Relaxed crystal structures

CaFeO2Cl (C2/m), relaxed in r2SCAN:
{"group": "C2/m", "cell": {"a": 9.943, "b": 3.814, "c": 8.75, "beta": 103.1}, "sites": [["Ca", "4i", 0.6098, 0, 0.2925], ["Fe", "4i", 0.136, 0, -0.0001], ["O", "4i", 0.6815, 0, 0.0517], ["O", "4i", 0.0241, 0, 0.163], ["Cl", "4i", 0.3362, 0, 0.3753]]}

Ra3Fe4O8Cl2 (C2/m), relaxed in r2SCAN:
{"group": "C2/m", "cell": {"a": 10.26, "b": 6.014, "c": 10.307, "beta": 85.54}, "sites": [["Ra", "4i", 0.7381, 0, 0.1695], ["Ra", "2c", 0, 0, 0.5], ["Fe", "4i", 0.0618, 0, 0.158], ["Fe", "4i", 0.4207, 0, 0.1661], ["O", "2a", 0, 0, 0], ["O", "2b", 0, 0.5, 0], ["O", "4i", 0.2429, 0, 0.1403], ["O", "8j", -0.0162, 0.2436, 0.2416], ["Cl", "4i", 0.6794, 0, 0.4669]]}

Sr3Fe4O8Cl2 (C2/m), relaxed in r2SCAN:
{"group": "I2/m", "cell": {"a": 4.178, "b": 30.457, "c": 4.17, "beta": 89.96}, "sites": [["Sr", "2a", 0, 0, 0], ["Sr", "4h", 0, 0.1829, 0.5], ["Fe", "8j", 0.2647, 0.0915, 0.2495], ["O", "4g", 0, 0.1273, 0], ["O", "4g", 0, 0.6301, 0], ["O", "4h", 0, 0.0558, 0.5], ["O", "4h", 0, 0.5528, 0.5], ["Cl", "4h", 0, 0.7164, 0.5]]}

SrFeO2Cl (Pnna), relaxed in r2SCAN:
{"group": "Pnna", "cell": {"a": 19.368, "b": 4.165, "c": 4.154}, "sites": [["Sr", "4d", 0.1059, 0.25, 0.25], ["Fe", "4c", 0.25, 0, 0.9844], ["O", "4d", 0.3062, 0.25, 0.25], ["O", "4d", 0.6889, 0.25, 0.25], ["Cl", "4d", 0.9471, 0.25, 0.25]]}

FeMoO4Cl (P4/nmm), relaxed in r2SCAN:
{"group": "P4/nmm", "origin": 2, "cell": {"a": 6.69, "c": 5.286}, "sites": [["Fe", "2c", 0.25, 0.25, 0.2694], ["Mo", "2a", 0.75, 0.25, 0], ["O", "8i", 0.25, 0.536, 0.1948], ["Cl", "2c", 0.25, 0.25, 0.69]]}
